Relaxed crystal structures

NbIr3 (Pm-3m), relaxed in r2SCAN:
{"group": "Pm-3m", "cell": {"a": 3.899}, "sites": [["Nb", "1a", 0, 0, 0], ["Ir", "3c", 0, 0.5, 0.5]]}

NbRu (Pm-3m), relaxed in r2SCAN:
{"group": "Pm-3m", "cell": {"a": 3.163}, "sites": [["Nb", "1a", 0, 0, 0], ["Ru", "1b", 0.5, 0.5, 0.5]]}

NbRu3 (Pm-3m), relaxed in r2SCAN:
{"group": "Pm-3m", "cell": {"a": 3.872}, "sites": [["Nb", "1a", 0, 0, 0], ["Ru", "3c", 0, 0.5, 0.5]]}

NbZn3 (Pm-3m), relaxed in r2SCAN:
{"group": "Pm-3m", "cell": {"a": 3.901}, "sites": [["Nb", "1a", 0, 0, 0], ["Zn", "3c", 0, 0.5, 0.5]]}

NbReGa8 (Pm-3m), relaxed in r2SCAN:
{"group": "Pm-3m", "cell": {"a": 5.87}, "sites": [["Nb", "1a", 0, 0, 0], ["Re", "1b", 0.5, 0.5, 0.5], ["Ga", "8g", 0.2524, 0.2524, 0.2524]]}

TiNbHg8 (Pm-3m), relaxed in r2SCAN:
{"group": "Pm-3m", "cell": {"a": 6.559}, "sites": [["Nb", "1a", 0, 0, 0], ["Ti", "1b", 0.5, 0.5, 0.5], ["Hg", "8g", 0.2511, 0.2511, 0.2511]]}

NbCo3 (Pm-3m), relaxed in r2SCAN:
{"group": "Pm-3m", "cell": {"a": 3.622}, "sites": [["Nb", "1a", 0, 0, 0], ["Co", "3c", 0, 0.5, 0.5]]}

NbCo3 (Pm-3m), no spin, relaxed in r2SCAN:
{"group": "Pm-3m", "cell": {"a": 3.602}, "sites": [["Nb", "1a", 0, 0, 0], ["Co", "3c", 0, 0.5, 0.5]]}

NbCo (Pm-3m), relaxed in r2SCAN:
{"group": "Pm-3m", "cell": {"a": 3.082}, "sites": [["Nb", "1a", 0, 0, 0], ["Co", "1b", 0.5, 0.5, 0.5]]}

NbFe (Pm-3m), relaxed in r2SCAN:
{"group": "Pm-3m", "cell": {"a": 3.08}, "sites": [["Nb", "1a", 0, 0, 0], ["Fe", "1b", 0.5, 0.5, 0.5]]}

NbFe (Pm-3m), no spin, relaxed in r2SCAN:
{"group": "Pm-3m", "cell": {"a": 3.037}, "sites": [["Nb", "1a", 0, 0, 0], ["Fe", "1b", 0.5, 0.5, 0.5]]}

NbOs (Pm-3m), relaxed in r2SCAN:
{"group": "Pm-3m", "cell": {"a": 3.174}, "sites": [["Nb", "1a", 0, 0, 0], ["Os", "1b", 0.5, 0.5, 0.5]]}

NbMn (Pm-3m), relaxed in r2SCAN:
{"group": "Pm-3m", "cell": {"a": 3.051}, "sites": [["Nb", "1a", 0, 0, 0], ["Mn", "1b", 0.5, 0.5, 0.5]]}
